Relaxed crystal structures

As (Cmce), relaxed in r2SCAN+D4:
{"group": "Cmce", "cell": {"a": 3.646, "b": 11.159, "c": 4.655}, "sites": [["As", "8f", 0, 0.1068, 0.071]]}

SiAs (R3m), relaxed in r2SCAN+D4:
{"group": "R3m", "cell": {"a": 3.66, "c": 23.694}, "sites": [["Si", "3a", 0, 0, 0.0512], ["Si", "3a", 0, 0, 0.9521], ["As", "3a", 0, 0, 0.7634], ["As", "3a", 0, 0, 0.5732]]}

GeAs2Te2Se2 (R-3m), relaxed in r2SCAN+D4:
{"group": "R-3m", "cell": {"a": 3.952, "c": 39.328}, "sites": [["Ge", "3a", 0, 0, 0], ["As", "6c", 0, 0, 0.4171], ["Te", "6c", 0, 0, 0.1246], ["Se", "6c", 0, 0, 0.2931]]}

AsP (P3m1), relaxed in r2SCAN+D4:
{"group": "P3m1", "cell": {"a": 3.435, "c": 4.615}, "sites": [["As", "1b", "1/3", "2/3", 0.1416], ["P", "1c", "2/3", "1/3", 0.8605]]}

As2Te2Se (P21/c), relaxed in r2SCAN+D4:
{"group": "P2_1/c", "cell": {"a": 4.464, "b": 10.398, "c": 13.552, "beta": 109.9}, "sites": [["As", "4e", 0.1036, 0.1749, 0.4955], ["As", "4e", 0.396, 0.1986, 0.7745], ["Se", "4e", 0.1177, 0.6285, 0.5907], ["Te", "4e", 0.3169, 0.0789, 0.3503], ["Te", "4e", 0.4132, 0.6934, 0.3716]]}
